Relaxed point defects in Ca2HfO4 (Pbam)

Each is one defect in a periodic cell, named by the atoms that it adds and removes. Nearby atoms may have rearranged, and its site needn't be the most stable one. Unless it was free, the lattice is the bulk crystal's, which may come from another functional.

As in place of one O atom (AsCa24Hf12O47, charge -1), loosely relaxed in r2SCAN:
84
Lattice="5.7093 0 9.7891 -5.7093 0 9.7891 5.7093 -9.8473 0" pbc="T T T"
O 4.871 -7.994 1.685
Hf 2.902 -4.976 1.651
O 0.691 -1.991 1.687
Hf -0.085 -0.077 1.696
Ca 2.439 -1.755 3.218
O 6.923 -9.413 3.345
Ca 3.201 -8.104 3.32
O 4.163 -5.385 3.281
O 1.569 -4.531 3.25
O -1.364 -0.436 3.355
O 3.607 -3.029 4.849
O 2.054 -6.824 4.924
Hf 2.848 -4.934 4.889
O 0.746 -1.905 4.881
Hf -0.04 -0.003 4.939
O 4.875 -7.954 4.958
O 6.993 -9.432 6.522
Ca 0.357 -6.75 6.512
Ca 6.068 -6.696 6.518
O 4.14 -5.301 6.535
O 1.557 -4.413 6.48
Ca 5.313 -3.19 6.484
Ca -0.397 -3.131 6.518
Ca 2.448 -1.77 6.469
Ca 3.168 -8.147 6.649
O -1.312 -0.455 6.583
O 7.801 -6.847 8.143
O 2.054 -6.659 8.104
Hf 2.794 -4.787 8.116
O -2.061 -3.081 8.128
O 3.635 -2.936 8.132
O 0.826 -1.914 8.114
O 5.005 -7.939 8.158
Hf 0.001 -0.034 8.183
O 7.043 -9.406 9.786
As 1.735 -9.342 9.787
Ca 8.987 -8.103 9.787
Ca 3.516 -7.482 9.786
Ca 0.404 -6.758 9.787
Ca 6.231 -6.676 9.787
O -1.551 -5.408 9.786
O 4.144 -5.262 9.786
O 7.315 -4.499 9.787
O 1.572 -4.377 9.787
Ca 5.298 -3.159 9.787
Ca -0.371 -3.072 9.787
Ca -3.269 -2.046 9.786
Ca 2.467 -1.742 9.787
O -1.077 -0.711 9.787
O 4.41 -0.447 9.787
O 5.005 -7.94 11.415
O 7.8 -6.847 11.431
O -2.061 -3.081 11.445
O 3.635 -2.936 11.442
Hf 0.002 -0.035 11.39
O 2.055 -6.659 11.469
Hf 2.794 -4.787 11.456
O 0.827 -1.915 11.46
Ca 3.169 -8.146 12.924
O 4.14 -5.302 13.037
O -1.31 -0.457 12.99
O 6.993 -9.432 13.052
Ca 0.357 -6.749 13.061
Ca 6.068 -6.696 13.055
O 1.558 -4.414 13.093
Ca 5.313 -3.19 13.09
Ca -0.397 -3.131 13.056
Ca 2.449 -1.769 13.105
O 4.874 -7.954 14.615
O 2.055 -6.824 14.649
Hf -0.039 -0.004 14.635
Hf 2.849 -4.933 14.685
O 3.608 -3.029 14.724
O 0.746 -1.906 14.691
O 6.924 -9.414 16.228
O -1.365 -0.436 16.218
Ca 3.202 -8.104 16.254
O 4.163 -5.384 16.292
O 1.569 -4.531 16.323
Ca 2.439 -1.755 16.354
O 4.871 -7.993 17.889
Hf 2.901 -4.975 17.922
O 0.691 -1.99 17.887
Hf -0.086 -0.076 17.877

As in place of one O atom (AsCa24Hf12O47, charge +1), loosely relaxed in r2SCAN:
84
Lattice="5.7093 0 9.7891 -5.7093 0 9.7891 5.7093 -9.8473 0" pbc="T T T"
Hf 2.882 -4.935 1.644
O 0.695 -1.914 1.649
O 4.792 -8.022 1.692
Hf -0.287 -0.123 1.807
O 1.562 -4.498 3.248
Ca 2.423 -1.732 3.242
Ca 3.164 -8.065 3.33
O 4.154 -5.376 3.267
O 6.86 -9.397 3.418
O -1.44 -0.469 3.438
O 2.049 -6.801 4.911
Hf 2.858 -4.916 4.868
O 3.63 -3.016 4.867
O 0.731 -1.926 4.89
O 4.872 -7.957 4.951
Hf -0.033 -0.011 4.987
O 7.034 -9.477 6.529
Ca 0.372 -6.714 6.478
Ca 6.076 -6.652 6.487
O 4.147 -5.291 6.524
O 1.561 -4.424 6.492
Ca -0.401 -3.146 6.519
Ca 5.324 -3.139 6.513
Ca 2.454 -1.786 6.482
Ca 3.209 -8.11 6.569
O -1.312 -0.461 6.626
O 5.087 -7.946 8.073
O 7.813 -6.814 8.132
O 2.089 -6.711 8.09
Hf 2.814 -4.819 8.084
O -2.061 -3.041 8.145
O 0.839 -1.938 8.138
O 3.675 -2.969 8.159
Hf 0.048 -0.04 8.175
Ca 3.654 -7.553 9.64
Ca 0.324 -6.608 9.678
O 7.056 -9.433 9.806
Ca 8.956 -8.082 9.787
Ca 6.255 -6.637 9.778
O -1.569 -5.342 9.779
O 4.152 -5.32 9.786
O 1.562 -4.486 9.794
O 7.297 -4.476 9.773
Ca -0.36 -3.104 9.79
Ca 5.357 -3.131 9.774
Ca -3.147 -1.865 9.815
Ca 2.475 -1.747 9.775
O -1.125 -0.623 9.768
O 4.434 -0.439 9.794
As 1.752 -9.035 10.373
O 1.954 -7.152 11.217
O 5.015 -7.943 11.403
O 7.794 -6.813 11.423
Hf 2.846 -4.846 11.402
O -2.068 -3.037 11.444
O 3.617 -3.039 11.426
O 0.817 -1.92 11.443
Hf 0.005 -0.026 11.391
Ca 3.211 -8.202 12.977
Ca 0.34 -6.837 13.044
Ca 6.067 -6.702 13.038
O 4.105 -5.396 12.985
O 1.537 -4.586 12.982
Ca -0.395 -3.175 13.049
O -1.301 -0.451 13.028
O 6.993 -9.437 13.064
Ca 5.327 -3.22 13.092
Ca 2.416 -1.807 13.101
Hf 5.7 -9.846 14.621
O 4.891 -7.969 14.645
O 2.056 -6.852 14.642
Hf 2.836 -4.967 14.661
O 3.604 -3.075 14.67
O 0.756 -1.909 14.702
O 6.942 -9.386 16.287
Ca 3.199 -8.07 16.273
O 4.141 -5.382 16.275
O 1.564 -4.486 16.296
Ca 2.471 -1.771 16.327
O -1.31 -0.443 16.314
Hf 5.614 -9.835 17.845
O 4.91 -7.936 17.92
Hf 2.88 -4.927 17.914
O 0.846 -1.785 18.029

As in place of one O atom (AsCa24Hf12O47, charge +3), loosely relaxed in r2SCAN:
84
Lattice="5.7093 0 9.7891 -5.7093 0 9.7891 5.7093 -9.8473 0" pbc="T T T"
O 4.791 -8.045 1.638
Hf 2.884 -4.924 1.629
O 0.756 -1.766 1.593
Hf -0.517 -0.175 1.676
O 6.896 -9.301 3.144
O 1.57 -4.475 3.244
Ca 2.501 -1.785 3.249
Ca 3.161 -8.049 3.301
O 4.144 -5.368 3.261
O -1.458 -0.492 3.391
O 0.774 -1.866 4.826
O 4.909 -7.963 4.885
O 2.066 -6.813 4.911
Hf 2.857 -4.924 4.886
O 3.638 -3.035 4.875
Hf -0.072 -0.013 4.984
O 7.005 -9.444 6.479
Ca 3.219 -8.08 6.522
Ca 0.386 -6.71 6.53
Ca 6.086 -6.67 6.497
O 4.13 -5.36 6.524
O 1.561 -4.475 6.525
Ca -0.397 -3.165 6.504
Ca 5.318 -3.189 6.497
Ca 2.433 -1.821 6.485
O -1.302 -0.442 6.522
O 5.038 -7.932 8.069
O 7.801 -6.809 8.13
Hf 2.831 -4.918 8.118
O -2.057 -3.034 8.132
O 0.775 -1.922 8.126
O 2.077 -6.847 8.187
O 3.653 -3.047 8.156
Hf 0.043 -0.007 8.159
Ca 8.894 -8.063 9.749
Ca 3.578 -7.776 9.675
Ca 5.355 -3.162 9.744
Ca 2.407 -1.815 9.744
O 4.333 -0.475 9.698
O -1.287 -0.398 9.718
O 7.013 -9.448 9.77
Ca 0.304 -6.663 9.752
Ca 6.199 -6.619 9.776
O -1.563 -5.353 9.772
O 4.123 -5.424 9.8
O 1.566 -4.529 9.815
O 7.297 -4.45 9.777
Ca -0.367 -3.179 9.773
Ca -3.167 -1.876 9.78
As 1.838 -9.027 11.258
O 5.047 -7.897 11.413
O 1.956 -7.11 11.37
O 7.801 -6.799 11.407
Hf 2.874 -4.86 11.408
O -2.059 -3.023 11.418
O 3.661 -3.041 11.406
O 0.759 -1.905 11.399
Hf -0.034 -0.004 11.378
O 7.004 -9.443 13.02
Ca 6.144 -6.642 13.042
O 4.103 -5.437 13.008
O 1.559 -4.539 12.987
Ca -0.387 -3.181 13.036
Ca 3.452 -7.916 13.133
Ca 0.313 -6.732 13.077
Ca 5.348 -3.19 13.078
Ca 2.389 -1.846 13.069
O -1.29 -0.4 13.051
Hf 5.749 -9.844 14.579
O 4.991 -7.947 14.726
O 2.064 -6.834 14.656
Hf 2.833 -4.933 14.684
O 3.635 -3.064 14.653
O 0.762 -1.913 14.694
O -1.361 -0.467 16.239
O 6.95 -9.431 16.325
Ca 3.202 -8.048 16.293
O 4.134 -5.385 16.288
O 1.566 -4.475 16.3
Ca 2.468 -1.782 16.31
Hf -0.184 -0.069 17.729
Hf 2.875 -4.922 17.917
O 4.954 -8.001 17.974
O 0.814 -1.803 18.013

As in place of one O atom (AsCa24Hf12O47, charge +2, atomic moments summing to 0.7 μB), loosely relaxed in r2SCAN:
84
Lattice="5.7093 0 9.7891 -5.7093 0 9.7891 5.7093 -9.8473 0" pbc="T T T"
Hf 2.888 -4.926 1.636
O 0.73 -1.827 1.603
O 4.783 -8.028 1.663
Hf -0.424 -0.145 1.753
O 1.567 -4.49 3.245
Ca 2.458 -1.713 3.232
O 6.862 -9.334 3.315
Ca 3.159 -8.045 3.322
O 4.149 -5.373 3.266
O -1.453 -0.479 3.425
O 4.888 -7.95 4.926
O 2.056 -6.8 4.916
Hf 2.859 -4.91 4.878
O 3.634 -3.018 4.866
O 0.757 -1.893 4.858
Hf 5.686 -9.841 4.973
O 7.036 -9.458 6.506
Ca 3.227 -8.091 6.538
Ca 0.384 -6.71 6.512
Ca 6.085 -6.652 6.495
O 4.14 -5.319 6.527
O 1.561 -4.451 6.516
Ca 5.326 -3.161 6.503
Ca -0.391 -3.146 6.508
Ca 2.449 -1.803 6.479
O -1.292 -0.446 6.572
O 5.074 -7.938 8.068
O 2.088 -6.785 8.148
O 7.812 -6.809 8.136
Hf 2.825 -4.867 8.103
O -2.052 -3.035 8.134
O 0.819 -1.93 8.133
O 3.665 -3.007 8.161
Hf 0.049 -0.025 8.162
Ca 3.626 -7.651 9.649
Ca 0.318 -6.643 9.73
O -1.198 -0.524 9.736
O 4.39 -0.446 9.748
O 7.044 -9.435 9.785
Ca 8.925 -8.066 9.769
Ca 6.231 -6.63 9.783
O 4.144 -5.374 9.795
O -1.56 -5.347 9.775
O 1.566 -4.511 9.81
O 7.302 -4.46 9.774
Ca -0.361 -3.133 9.779
Ca 5.362 -3.148 9.759
Ca -3.16 -1.881 9.785
Ca 2.446 -1.776 9.763
As 1.827 -9.028 10.859
O 1.964 -7.127 11.317
O 5.034 -7.921 11.416
O 7.798 -6.801 11.418
Hf 2.867 -4.851 11.41
O -2.062 -3.024 11.432
O 3.648 -3.039 11.418
O 0.792 -1.913 11.42
Hf -0.008 -0.014 11.37
O 7.003 -9.437 13.045
Ca 6.104 -6.666 13.042
O 4.105 -5.419 13
O 1.554 -4.559 12.986
Ca -0.392 -3.177 13.045
O -1.279 -0.418 13.044
Ca 3.33 -8.068 13.08
Ca 0.333 -6.806 13.064
Ca 5.347 -3.203 13.086
Ca 2.403 -1.832 13.084
Hf 5.738 -9.84 14.602
O 4.946 -7.955 14.691
O 2.065 -6.841 14.658
Hf 2.838 -4.951 14.674
O 3.626 -3.072 14.662
O 0.765 -1.906 14.697
O 6.958 -9.407 16.317
Ca 3.21 -8.048 16.292
O 4.142 -5.383 16.285
O 1.57 -4.477 16.3
Ca 2.48 -1.771 16.312
O -1.333 -0.455 16.283
Hf -0.14 -0.041 17.779
Hf 2.883 -4.922 17.916
O 4.949 -7.973 17.96
O 0.831 -1.804 18.01

As in place of one O atom (AsCa64Hf32O127, atomic moments summing to 0.6 μB), relaxed in r2SCAN:
224
Lattice="11.4187 -9.8473 0 11.4187 9.8473 0 0 -9.8473 13.0522" pbc="T T T"
Ca 11.786 -6.645 0
O 9.856 -5.352 0
O 15.581 -5.259 0
O 7.281 -4.48 0
O 12.982 -4.388 0
Ca 5.373 -3.096 -0.001
Ca 11.032 -3.103 0
Ca 16.743 -3.12 0
Ca 2.494 -2.053 0
Ca 8.207 -1.762 0
Ca 19.578 -1.78 0.001
Ca 13.891 -1.721 0
O 4.608 -0.673 0
O 21.521 -0.457 0
O 10.147 -0.431 0
O 15.839 -0.407 0
O 7.048 0.448 0
O 18.416 0.449 0
O 12.721 0.451 0
Ca 8.982 1.767 0
Ca 14.668 1.779 0
Ca 20.363 1.783 0
Ca 3.566 2.377 0
Ca 6.253 3.199 0
Ca 11.811 3.162 0.001
Ca 17.518 3.152 0.001
O 9.881 4.524 0
O 15.572 4.462 0
O 7.296 5.379 0
O 13.027 5.394 0
Ca 11.018 6.69 0
O 10.618 -7.985 1.643
O 7.785 -6.812 1.635
O 13.482 -6.685 1.642
Hf 8.563 -4.913 1.634
O 9.358 -3.022 1.635
O 20.767 -3.001 1.646
O 15.059 -2.936 1.64
O 12.209 -1.875 1.638
O 17.904 -1.882 1.635
Hf 5.727 -0.025 1.612
Hf 11.432 0.017 1.631
Hf 17.126 0.017 1.638
O 5.024 1.916 1.64
O 10.645 1.911 1.628
O 16.347 1.911 1.639
O 7.823 3.049 1.638
O 13.492 3.015 1.63
Hf 8.589 4.948 1.646
Hf 14.307 4.886 1.649
Hf 11.27 -9.932 1.735
Hf 14.23 -4.793 1.664
O 3.666 -3.069 1.664
O 6.55 -1.906 1.664
O 12.15 7.914 1.656
Ca 14.609 -8.129 3.165
O 15.566 -5.286 3.245
Ca 2.463 -1.754 3.245
O 4.423 -0.438 3.243
O 10.135 -0.426 3.246
O 12.629 -9.417 3.332
Ca 8.922 -8.053 3.289
Ca 6.093 -6.7 3.271
Ca 11.791 -6.716 3.266
Ca 17.496 -6.673 3.264
O 4.151 -5.383 3.283
O 9.856 -5.362 3.266
O 7.274 -4.491 3.267
O 18.702 -4.459 3.261
O 12.979 -4.419 3.285
Ca 5.34 -3.144 3.276
Ca 11.032 -3.124 3.264
Ca 16.738 -3.122 3.272
Ca 8.191 -1.758 3.276
Ca 19.571 -1.795 3.284
Ca 13.889 -1.737 3.285
O 15.832 -0.414 3.273
O 7.023 0.425 3.279
O 12.715 0.456 3.26
O 18.405 0.453 3.273
Ca 8.941 1.781 3.26
Ca 14.661 1.786 3.28
Ca 11.806 3.147 3.268
O 9.866 4.503 3.272
O 12.988 5.34 3.263
Ca 11.039 6.662 3.298
O 10.043 -10.285 3.354
O 12.186 -11.746 4.909
Hf 11.399 -9.844 4.947
O 4.919 -7.938 4.914
O 10.617 -7.943 4.917
O 16.322 -7.943 4.857
O 7.772 -6.812 4.909
O 13.492 -6.808 4.863
O 19.191 -6.808 4.886
Hf 2.849 -4.92 4.901
Hf 8.561 -4.92 4.894
Hf 14.281 -4.916 4.896
Hf 19.977 -4.915 4.905
O 3.627 -3.023 4.889
O 9.344 -3.025 4.893
O 15.051 -3.009 4.906
O 20.759 -3.024 4.913
O 6.485 -1.889 4.901
O 12.196 -1.878 4.896
O 17.898 -1.884 4.908
Hf 5.708 0.014 4.873
Hf 11.41 0.014 4.877
Hf 17.117 0.015 4.911
O 10.632 1.912 4.886
O 13.489 3.029 4.91
Ca 11.034 -12.993 6.542
Ca 8.175 -11.613 6.533
Ca 13.888 -11.617 6.52
O 15.825 -10.27 6.514
O 6.987 -9.391 6.535
O 12.697 -9.398 6.542
Ca 8.934 -8.063 6.544
Ca 14.649 -8.066 6.493
Ca 6.082 -6.699 6.537
Ca 11.798 -6.693 6.522
Ca 17.5 -6.7 6.516
O 4.146 -5.352 6.535
O 9.852 -5.357 6.526
O 15.565 -5.352 6.517
O 21.27 -5.357 6.526
O 1.561 -4.484 6.53
O 7.268 -4.481 6.526
O 12.98 -4.485 6.522
O 18.686 -4.481 6.526
Ca 5.321 -3.136 6.521
Ca 11.034 -3.147 6.51
Ca 16.74 -3.135 6.531
Ca 8.175 -1.766 6.52
Ca 13.887 -1.769 6.532
O 10.103 -0.426 6.474
O 15.826 -0.422 6.538
O 12.696 0.45 6.509
O 6.987 0.456 6.517
Ca 8.934 1.784 6.508
Ca 11.798 3.154 6.53
O 10.103 -10.273 6.577
Ca 14.648 1.782 6.559
O 15.051 -12.857 8.146
Hf 17.117 -9.834 8.141
O 16.338 -7.939 8.139
O 13.49 -6.819 8.143
O 19.19 -6.812 8.144
Hf 8.559 -4.916 8.147
O 9.341 -3.025 8.139
O 6.479 -1.885 8.145
O 12.185 -1.899 8.142
Hf 11.398 0.003 8.104
O 10.616 1.904 8.134
O 9.344 -12.872 8.159
O 6.485 -11.735 8.151
O 12.196 -11.726 8.157
Hf 5.707 -9.832 8.179
Hf 11.41 -9.833 8.175
O 4.903 -7.942 8.195
O 10.632 -7.935 8.166
O 2.073 -6.808 8.189
O 7.772 -6.808 8.166
Hf 2.863 -4.916 8.157
Hf 14.268 -4.921 8.152
Hf 19.98 -4.919 8.158
O 15.045 -3.023 8.163
O 10.041 -0.439 9.696
O 12.628 0.43 9.718
Ca 11.79 -16.564 9.785
O 9.856 -15.209 9.786
O 12.979 -14.266 9.767
Ca 11.032 -12.971 9.789
Ca 8.191 -11.605 9.776
Ca 13.889 -11.583 9.767
O 4.423 -10.285 9.809
O 10.135 -10.273 9.806
O 15.832 -10.262 9.78
O 7.023 -9.422 9.773
O 12.715 -9.392 9.792
O 18.405 -9.395 9.779
Ca 8.942 -8.067 9.792
Ca 14.661 -8.063 9.772
Ca 20.34 -8.053 9.763
Ca 6.077 -6.673 9.788
Ca 11.806 -6.701 9.785
Ca 17.511 -6.7 9.782
O 15.57 -5.383 9.769
O 4.148 -5.286 9.808
O 9.866 -5.345 9.78
O 7.283 -4.459 9.791
O 12.988 -4.508 9.79
O 18.693 -4.491 9.785
Ca 11.039 -3.186 9.753
Ca 5.319 -3.123 9.781
Ca 16.758 -3.144 9.776
Ca 8.152 -1.797 9.769
Ca 13.88 -1.754 9.807
Ca 3.189 -8.13 9.889
Hf 11.268 -0.086 11.316
O 13.482 -16.532 11.411
Hf 8.563 -14.76 11.418
Hf 14.23 -14.641 11.389
O 9.358 -12.87 11.417
O 15.059 -12.784 11.413
O 6.551 -11.753 11.389
O 12.209 -11.723 11.414
O 17.904 -11.73 11.418
Hf 5.727 -9.872 11.44
Hf 11.432 -9.83 11.421
Hf 17.127 -9.831 11.414
O 22.035 -7.985 11.408
O 5.024 -7.931 11.413
O 10.646 -7.937 11.424
O 16.347 -7.937 11.414
O 7.823 -6.798 11.414
O 13.492 -6.833 11.422
O 19.203 -6.812 11.418
Hf 14.307 -4.961 11.404
Hf 8.589 -4.899 11.406
O 15.085 -3.069 11.388
O 9.349 -3.001 11.406
O 12.149 -1.934 11.394
As 1.751 -9.306 13.048
